Relaxed structures from a DFT study of N on O's site next to Si on Hf's site in HfZrO4 (Pc)

They can include metastable forms and reference structures, such as a clean host or a free molecule. Learned potentials proposed many of the starting structures, and made any amorphous part.

A periodic cell (Hf23NO95SiZr24, charge -1), relaxed in DD-r2SCAN (20.5% exact exchange):
144
Lattice="-5.2573 -10.0683 5.0593 -5.2122 5.0342 -10.1186 5.2723 -5.0342 -10.1186" pbc="T T T"
Zr -0.099 -1.158 -17.71
O -1.39 -4.869 -16.411
O -1.422 0.15 -16.419
O -0.684 -2.201 -15.893
Hf 0.125 -3.921 -15.206
Hf -2.428 -1.18 -15.173
Hf -2.429 -6.246 -15.146
O -3.769 -5.194 -13.919
O -1.149 -4.835 -13.885
O -3.802 -0.2 -13.904
O -1.236 0.242 -13.905
O -4.485 -7.85 -13.454
O 0.868 -2.748 -13.496
O -4.499 -2.86 -13.364
O -1.843 -2.175 -13.377
O -1.892 -7.193 -13.343
Zr -2.725 -8.954 -12.591
Zr -0.138 -6.257 -12.615
Zr -5.354 -6.228 -12.638
Zr -2.743 -3.845 -12.63
Zr -0.195 -1.053 -12.617
Zr -2.763 1.202 -12.645
Zr 2.548 -4.001 -12.541
O -4.141 -10.077 -11.54
O -1.2 -9.715 -11.477
O -3.991 -5.201 -11.382
O 1.251 -5.223 -11.364
O -1.369 -4.827 -11.362
O -1.38 0.211 -11.353
O 3.875 -4.92 -11.334
O -3.978 -0.182 -11.348
O -5.949 -7.225 -10.859
O 1.915 -2.863 -10.858
O -3.327 2.208 -10.853
O -3.312 -7.844 -10.839
O -0.651 -7.157 -10.768
O -3.302 -2.834 -10.825
O -5.912 -2.175 -10.828
O -0.687 -2.174 -10.828
Hf -5.026 -8.927 -10.131
Hf 0.165 -8.949 -10.13
Hf 2.809 -6.267 -10.07
Hf -2.414 -6.206 -10.108
Hf -5.044 -3.863 -10.127
Hf 0.186 -3.856 -10.099
Hf -2.419 -1.159 -10.084
Hf -5.012 1.17 -10.073
Si -3.235 -11.874 -9.32
N -3.838 -10.37 -8.937
O -3.805 -5.211 -8.864
O 1.44 -5.212 -8.853
O -6.42 -4.848 -8.884
O -1.1 -9.804 -8.758
O -1.185 -4.829 -8.839
O 4.059 -4.837 -8.846
O -3.751 -0.153 -8.813
O -6.396 0.177 -8.832
O -1.159 0.211 -8.821
O -1.961 -12.3 -8.386
O -4.518 -7.926 -8.321
O 0.75 -7.874 -8.301
O -7.16 -7.18 -8.315
O -1.918 -7.182 -8.302
O 3.339 -7.219 -8.307
O -4.524 -2.856 -8.322
O 0.712 -2.862 -8.311
O -7.135 -2.158 -8.293
O -1.902 -2.166 -8.307
O -4.495 2.158 -8.242
Zr -2.739 -8.95 -7.661
Zr -0.147 -11.206 -7.614
Zr 2.465 -8.895 -7.581
Zr -5.369 -6.227 -7.609
Zr -0.151 -6.232 -7.589
Zr -8.013 -3.855 -7.627
Zr -2.759 -3.861 -7.584
Zr 2.484 -3.861 -7.576
Zr -5.363 -1.185 -7.566
Zr -0.14 -1.18 -7.57
Zr -2.682 1.256 -7.535
O -6.623 -4.824 -6.366
O 1.202 -10.259 -6.32
O -4.015 -10.241 -6.301
O -1.412 -9.909 -6.291
O -9.254 -5.196 -6.345
O -4.013 -5.215 -6.326
O 1.21 -5.229 -6.311
O -1.407 -4.851 -6.3
O -4.023 -0.111 -6.293
O -1.432 0.131 -6.282
O -0.756 -12.308 -5.855
O -3.311 -7.883 -5.8
O 1.915 -7.9 -5.762
O -5.942 -7.21 -5.817
O -0.698 -7.218 -5.762
O -8.569 -2.844 -5.812
O -3.345 -2.823 -5.8
O 1.897 -2.848 -5.773
O -0.718 -2.199 -5.755
O -5.933 -2.163 -5.742
O -3.343 2.329 -5.616
Hf -2.448 -11.247 -5.053
Hf -7.671 -6.171 -5.105
Hf -2.453 -6.224 -5.052
Hf -5.064 -3.879 -5.058
Hf 0.168 -3.883 -5.065
Hf 0.197 -13.924 -5.05
Hf 0.173 -8.9 -5.049
Hf -5.023 -8.85 -5.041
Hf -2.45 -1.192 -5.025
O -9.058 -5.234 -3.852
O -6.464 -4.855 -3.862
O -3.81 -10.259 -3.789
O -1.186 -9.899 -3.794
O -3.811 -5.194 -3.812
O -1.197 -4.847 -3.786
O -3.829 -0.167 -3.768
O -1.19 0.172 -3.759
O -1.919 -12.248 -3.268
O -4.476 -7.861 -3.307
O -7.158 -7.205 -3.346
O -4.531 -2.864 -3.263
O 0.688 -2.889 -3.255
O -1.896 -7.197 -3.243
O -1.925 -2.167 -3.225
Zr -2.776 -8.878 -2.521
Zr -5.447 -6.201 -2.474
Zr -0.143 -6.201 -2.516
Zr -2.772 -3.885 -2.515
Zr -0.129 -1.208 -2.515
O -4.039 -10.247 -1.262
O -1.397 -9.882 -1.267
O -3.957 -5.278 -1.248
O -1.37 -4.837 -1.239
O -5.922 -7.38 -0.937
O -3.284 -7.925 -0.672
O -3.347 -2.869 -0.724
O -0.703 -2.197 -0.673
Hf -2.453 -11.235 -0.014
Hf -5.093 -8.875 -0.01
Hf -2.433 -6.21 0.003
O -3.831 -10.278 1.26
O -3.812 -5.218 1.26
O -4.58 -7.881 1.77

A periodic cell (Hf23NO95SiZr24, charge +3), relaxed in r2SCAN:
144
Lattice="-5.2808 -10.1022 5.078 -5.2348 5.0511 -10.1561 5.2962 -5.0511 -10.1561" pbc="T T T"
Zr -0.077 -1.179 -17.751
O -1.367 -4.845 -16.5
O -1.346 0.193 -16.485
O -0.664 -2.174 -15.94
Hf 0.223 -3.853 -15.265
Hf -2.407 -6.22 -15.229
Hf -2.417 -1.17 -15.249
O -3.776 -5.231 -13.962
O -1.158 -4.822 -13.975
O -3.79 -0.185 -13.969
O -1.131 0.187 -13.972
O -1.91 -2.188 -13.45
O -4.478 -7.927 -13.394
O -1.835 -7.218 -13.389
O -4.495 -2.878 -13.449
O 0.75 -2.882 -13.442
Zr -0.05 -6.157 -12.817
Zr -2.716 -8.904 -12.678
Zr -5.379 -6.229 -12.698
Zr -2.739 -3.873 -12.661
Zr 2.522 -3.867 -12.687
Zr -0.122 -1.201 -12.701
Zr -2.751 1.178 -12.687
O -3.949 -10.278 -11.398
O 1.273 -5.281 -11.414
O -4.031 -5.232 -11.387
O -1.338 -5.158 -11.383
O 3.926 -4.828 -11.403
O -4.025 -0.198 -11.415
O -1.384 0.152 -11.417
O -1.226 -9.862 -11.317
O -3.183 -7.899 -10.857
O -5.915 -7.246 -10.863
O -3.315 -2.898 -10.853
O 1.945 -2.879 -10.861
O -0.737 -2.289 -10.93
O -5.944 -2.194 -10.878
O -3.352 2.191 -10.862
Si 0.116 -9.725 -10.153
Hf -2.444 -1.187 -10.159
Hf -5.073 1.172 -10.162
Hf -2.452 -11.319 -10.135
Hf -5.033 -8.924 -10.141
Hf 2.899 -6.121 -10.103
Hf -5.089 -3.871 -10.141
Hf 0.22 -3.891 -10.141
N 0.537 -7.969 -10.029
Hf -2.562 -6.174 -10.041
O -1.042 -10.006 -8.952
O -3.756 -10.261 -8.872
O 1.455 -5.214 -8.868
O -6.455 -4.861 -8.868
O -1.207 -4.837 -8.873
O 4.103 -4.842 -8.873
O -3.838 -0.2 -8.905
O -6.477 0.19 -8.894
O -1.189 0.182 -8.904
O -3.845 -5.206 -8.838
O 0.783 -7.833 -8.603
O -4.507 -7.883 -8.372
O -1.845 -7.246 -8.396
O 0.71 -2.872 -8.355
O -1.927 -12.269 -8.307
O -7.177 -7.227 -8.329
O 3.38 -7.204 -8.321
O -4.568 -2.872 -8.32
O -7.203 -2.158 -8.331
O -1.931 -2.148 -8.328
O -4.552 2.165 -8.349
Zr 2.527 -8.926 -7.665
Zr -2.753 -8.891 -7.593
Zr -5.422 -6.238 -7.572
Zr -0.148 -6.164 -7.601
Zr -8.032 -3.891 -7.612
Zr -2.782 -3.813 -7.563
Zr 2.505 -3.835 -7.579
Zr -5.401 -1.176 -7.605
Zr -0.125 -1.174 -7.617
Zr -2.773 1.156 -7.638
Zr -0.113 -11.367 -7.537
O 1.262 -10.268 -6.364
O -1.393 -9.931 -6.367
O -4.035 -10.307 -6.337
O -9.286 -5.253 -6.324
O -4.041 -5.233 -6.292
O 1.227 -5.207 -6.327
O -6.665 -4.854 -6.3
O -1.399 -4.87 -6.33
O -4.011 -0.188 -6.347
O -1.375 0.209 -6.342
O 1.879 -7.85 -5.944
O -3.353 -7.905 -5.824
O -5.992 -7.261 -5.778
O -0.725 -7.264 -5.845
O 1.932 -2.85 -5.774
O -8.604 -2.837 -5.799
O -0.714 -2.191 -5.795
O -3.329 2.184 -5.803
O -0.695 -12.288 -5.732
O -3.347 -2.859 -5.746
O -5.953 -2.166 -5.748
Hf 0.229 -13.978 -5.056
Hf -2.452 -11.278 -5.077
Hf -5.084 -8.955 -5.092
Hf 0.198 -8.921 -5.089
Hf -7.725 -6.235 -5.065
Hf -2.452 -6.228 -5.071
Hf 0.187 -3.86 -5.057
Hf -2.423 -1.165 -5.091
Hf -5.092 -3.872 -5.043
O -3.829 -10.295 -3.819
O -1.188 -9.908 -3.831
O -9.084 -5.235 -3.796
O -3.821 -5.242 -3.764
O -6.461 -4.876 -3.775
O -1.21 -4.855 -3.808
O -3.837 -0.187 -3.834
O -1.206 0.176 -3.812
O -4.552 -7.95 -3.288
O -1.916 -7.233 -3.28
O -1.928 -12.254 -3.242
O -7.199 -7.219 -3.233
O -4.57 -2.892 -3.179
O 0.69 -2.887 -3.245
O -1.961 -2.175 -3.25
Zr -5.415 -6.288 -2.579
Zr -0.143 -6.234 -2.557
Zr -2.768 -8.938 -2.547
Zr -2.786 -3.868 -2.529
Zr -0.155 -1.185 -2.534
O -4.028 -10.297 -1.262
O -1.401 -9.914 -1.253
O -1.446 -4.88 -1.26
O -4.1 -5.246 -1.195
O -3.356 -7.915 -0.727
O -5.959 -7.21 -0.675
O -0.822 -2.23 -0.739
O -3.446 -2.825 -0.507
Hf -2.445 -11.278 0.008
Hf -5.084 -8.947 -0.005
Hf -2.426 -6.276 -0.002
O -3.952 -5.265 1.177
O -3.847 -10.308 1.263
O -4.587 -7.976 1.829

A periodic cell (Hf23NO95SiZr24, charge +2, net moment 1 μB), relaxed in r2SCAN:
144
Lattice="-5.2808 -10.1022 5.078 -5.2348 5.0511 -10.1561 5.2962 -5.0511 -10.1561" pbc="T T T"
Zr -0.099 -1.17 -17.774
O -1.356 -4.877 -16.467
O -1.407 0.174 -16.483
O -0.679 -2.202 -15.947
Hf -2.433 -6.231 -15.226
Hf 0.174 -3.883 -15.202
Hf -2.424 -1.174 -15.219
O -3.815 -5.234 -13.964
O -3.796 -0.185 -13.953
O -1.132 0.158 -13.961
O -1.18 -4.857 -13.95
O -4.517 -7.902 -13.488
O -1.924 -7.2 -13.429
O -4.546 -2.884 -13.402
O 0.724 -2.909 -13.374
O -1.918 -2.184 -13.402
Zr -2.877 -8.879 -12.731
Zr -0.142 -6.263 -12.7
Zr -5.398 -6.204 -12.705
Zr -2.766 -3.881 -12.674
Zr 2.488 -3.938 -12.658
Zr -0.159 -1.224 -12.666
Zr -2.75 1.172 -12.686
O -4.106 -10.159 -11.538
O -4.018 -5.253 -11.404
O 1.243 -5.261 -11.404
O -1.376 -4.911 -11.396
O 3.878 -4.883 -11.402
O -4.032 -0.186 -11.395
O -1.386 0.172 -11.405
O -3.313 -7.928 -10.881
O -0.75 -7.397 -10.947
O -5.959 -7.265 -10.909
O -3.328 -2.874 -10.851
O 1.934 -2.87 -10.882
O -5.978 -2.212 -10.866
O -0.705 -2.203 -10.856
O -3.321 2.196 -10.872
Hf -5.085 -8.943 -10.197
Hf -2.439 -6.238 -10.151
Hf 2.847 -6.217 -10.123
Hf -5.069 -3.886 -10.143
Hf 0.2 -3.884 -10.148
Hf -2.445 -1.185 -10.142
Hf -5.064 1.173 -10.132
Hf 0.295 -8.85 -10.027
Si -2.773 -11.631 -9.741
O -3.734 -10.471 -9.049
O -3.815 -5.267 -8.884
O 1.456 -5.22 -8.879
O -6.435 -4.887 -8.862
O -1.185 -4.853 -8.887
O 4.092 -4.839 -8.885
O -3.793 -0.183 -8.872
O -6.408 0.178 -8.861
O -1.181 0.197 -8.886
O -1.101 -9.805 -8.829
O -1.957 -12.277 -8.457
O -4.517 -8.014 -8.365
O -7.159 -7.244 -8.35
O 0.795 -7.862 -8.308
O -1.892 -7.206 -8.343
O 3.375 -7.225 -8.349
O -4.55 -2.882 -8.346
O 0.712 -2.871 -8.342
O -7.165 -2.182 -8.346
O -1.923 -2.155 -8.318
O -4.506 2.175 -8.313
Zr -2.715 -8.927 -7.66
Zr -0.107 -11.24 -7.621
Zr 2.554 -8.902 -7.571
Zr -5.372 -6.278 -7.606
Zr -0.134 -6.185 -7.59
Zr -8.013 -3.87 -7.596
Zr -2.779 -3.868 -7.615
Zr 2.502 -3.853 -7.607
Zr -5.375 -1.184 -7.591
Zr -0.134 -1.184 -7.621
Zr -2.738 1.184 -7.641
O -4.012 -10.299 -6.414
O -9.296 -5.232 -6.375
O 1.233 -10.278 -6.334
O -1.393 -9.922 -6.328
O -4.028 -5.225 -6.334
O 1.228 -5.225 -6.316
O -6.656 -4.87 -6.285
O -1.398 -4.842 -6.326
O -4.006 -0.103 -6.323
O -1.369 0.27 -6.306
O -0.736 -12.321 -5.879
O -3.328 -7.912 -5.837
O 1.937 -7.917 -5.763
O -5.955 -7.249 -5.791
O -0.701 -7.232 -5.792
O -8.616 -2.852 -5.817
O -3.366 -2.823 -5.807
O 1.919 -2.849 -5.789
O -5.979 -2.187 -5.787
O -0.708 -2.158 -5.778
O -3.355 2.298 -5.59
Hf 0.171 -13.991 -5.125
Hf -2.445 -11.288 -5.097
Hf -5.061 -8.953 -5.122
Hf 0.187 -8.911 -5.069
Hf -7.717 -6.247 -5.071
Hf -2.439 -6.236 -5.091
Hf -5.082 -3.859 -5.071
Hf 0.18 -3.863 -5.064
Hf -2.443 -1.163 -5.074
O -9.109 -5.24 -3.872
O -3.834 -10.297 -3.848
O -1.208 -9.906 -3.814
O -3.832 -5.246 -3.825
O -1.202 -4.857 -3.797
O -3.841 -0.205 -3.797
O -1.199 0.188 -3.784
O -6.483 -4.801 -3.667
O -1.919 -12.269 -3.29
O -4.547 -7.946 -3.321
O -7.159 -7.237 -3.291
O -1.944 -7.221 -3.272
O -4.551 -2.874 -3.285
O 0.712 -2.878 -3.262
O -1.94 -2.174 -3.267
Zr -2.781 -8.928 -2.557
Zr -5.343 -6.239 -2.643
Zr -0.165 -6.235 -2.527
Zr -2.796 -3.86 -2.523
Zr -0.158 -1.216 -2.522
O -4.022 -10.295 -1.269
O -1.41 -9.916 -1.251
O -4.176 -5.16 -1.263
O -1.454 -4.881 -1.233
O -3.427 -7.868 -0.758
O -5.951 -7.13 -0.774
N -6.795 -6.053 -0.749
O -3.324 -2.833 -0.701
O -0.708 -2.197 -0.705
Hf -2.44 -11.295 0
Hf -5.044 -9.002 0.044
Hf -2.455 -6.25 0.025
O -3.846 -10.273 1.239
O -3.783 -5.212 1.29
O -4.577 -7.898 1.773

A periodic cell (Hf23NO95SiZr24, charge -1), relaxed in r2SCAN:
144
Lattice="-5.2808 -10.1022 5.078 -5.2348 5.0511 -10.1561 5.2962 -5.0511 -10.1561" pbc="T T T"
Zr -0.097 -1.163 -17.778
O -1.4 -4.886 -16.468
O -1.429 0.151 -16.477
O -0.687 -2.212 -15.951
Hf 0.127 -3.935 -15.265
Hf -2.437 -6.269 -15.204
Hf -2.438 -1.185 -15.233
O -3.78 -5.213 -13.971
O -3.814 -0.204 -13.955
O -1.238 0.249 -13.957
O -1.147 -4.848 -13.934
O -4.508 -7.878 -13.504
O 0.867 -2.759 -13.547
O -1.904 -7.216 -13.393
O -4.523 -2.872 -13.414
O -1.856 -2.178 -13.427
Zr -0.137 -6.279 -12.664
Zr -5.376 -6.248 -12.688
Zr -2.753 -3.858 -12.68
Zr -0.197 -1.052 -12.667
Zr -2.775 1.207 -12.694
Zr -2.735 -8.986 -12.64
Zr 2.561 -4.018 -12.589
O -4.16 -10.111 -11.58
O -1.207 -9.746 -11.515
O -4.011 -5.22 -11.422
O 1.253 -5.24 -11.403
O 3.891 -4.938 -11.372
O -1.379 -4.843 -11.4
O -3.998 -0.184 -11.387
O -1.389 0.213 -11.392
O -3.325 -7.87 -10.875
O -5.975 -7.25 -10.897
O 1.926 -2.87 -10.894
O -3.316 -2.842 -10.863
O -5.937 -2.185 -10.867
O -0.689 -2.184 -10.867
O -3.34 2.217 -10.89
O -0.652 -7.183 -10.805
Hf -5.047 -8.955 -10.171
Hf 0.169 -8.98 -10.171
Hf -5.065 -3.877 -10.167
Hf 2.824 -6.29 -10.109
Hf -2.422 -6.228 -10.148
Hf 0.188 -3.868 -10.139
Hf -2.428 -1.164 -10.125
Hf -5.033 1.173 -10.114
Si -3.252 -11.916 -9.354
N -3.854 -10.402 -8.973
O -3.817 -5.231 -8.897
O 1.452 -5.232 -8.885
O -6.444 -4.862 -8.917
O -1.185 -4.842 -8.871
O 4.084 -4.849 -8.878
O -6.421 0.18 -8.864
O -1.16 0.215 -8.855
O -1.102 -9.836 -8.794
O -3.763 -0.157 -8.847
O -1.971 -12.34 -8.413
O -4.54 -7.954 -8.351
O -4.548 -2.869 -8.353
O 0.75 -7.904 -8.332
O -7.195 -7.201 -8.346
O -1.929 -7.205 -8.332
O 3.35 -7.24 -8.338
O 0.711 -2.874 -8.341
O -7.17 -2.163 -8.324
O -1.915 -2.17 -8.338
O -4.519 2.162 -8.276
Zr -2.75 -8.981 -7.694
Zr -8.047 -3.868 -7.658
Zr -0.146 -11.244 -7.644
Zr 2.477 -8.925 -7.612
Zr -0.15 -6.253 -7.62
Zr -5.391 -6.248 -7.64
Zr -2.77 -3.874 -7.615
Zr 2.497 -3.873 -7.607
Zr -5.386 -1.191 -7.596
Zr -0.139 -1.183 -7.602
Zr -2.695 1.257 -7.569
O -9.297 -5.214 -6.365
O -6.655 -4.839 -6.387
O -4.035 -10.276 -6.323
O 1.204 -10.294 -6.341
O -1.421 -9.941 -6.314
O -4.034 -5.234 -6.347
O 1.213 -5.247 -6.331
O -1.416 -4.867 -6.32
O -4.043 -0.114 -6.315
O -1.441 0.134 -6.302
O -0.756 -12.35 -5.871
O -3.325 -7.907 -5.818
O 1.923 -7.924 -5.782
O -5.968 -7.236 -5.835
O -0.7 -7.244 -5.781
O -8.606 -2.851 -5.831
O 1.906 -2.856 -5.792
O -3.359 -2.831 -5.819
O -5.959 -2.174 -5.761
O -0.72 -2.208 -5.774
O -3.357 2.336 -5.64
Hf 0.199 -13.969 -5.07
Hf -2.457 -11.285 -5.075
Hf -5.042 -8.878 -5.062
Hf 0.175 -8.93 -5.07
Hf -7.704 -6.192 -5.126
Hf -2.461 -6.245 -5.074
Hf -5.085 -3.894 -5.079
Hf 0.171 -3.896 -5.087
Hf -2.459 -1.196 -5.046
O -9.093 -5.255 -3.865
O -6.488 -4.87 -3.876
O -3.822 -10.296 -3.804
O -1.186 -9.929 -3.809
O -3.823 -5.215 -3.826
O -1.197 -4.86 -3.8
O -3.841 -0.172 -3.783
O -1.19 0.175 -3.772
O -7.195 -7.225 -3.355
O -1.932 -12.285 -3.28
O -4.501 -7.891 -3.319
O -1.909 -7.218 -3.256
O -4.556 -2.878 -3.275
O 0.688 -2.901 -3.268
O -1.938 -2.171 -3.237
Zr -2.787 -8.908 -2.534
Zr -5.47 -6.222 -2.485
Zr -0.142 -6.222 -2.529
Zr -2.782 -3.898 -2.528
Zr -0.128 -1.212 -2.527
O -4.059 -10.281 -1.264
O -1.406 -9.914 -1.269
O -3.976 -5.295 -1.25
O -1.378 -4.853 -1.241
O -5.944 -7.398 -0.932
O -3.299 -7.949 -0.673
O -3.362 -2.875 -0.725
O -0.706 -2.208 -0.674
Hf -2.462 -11.272 -0.017
Hf -5.114 -8.904 -0.012
Hf -2.442 -6.232 0
O -3.843 -10.316 1.265
O -3.825 -5.239 1.264
O -4.603 -7.91 1.777
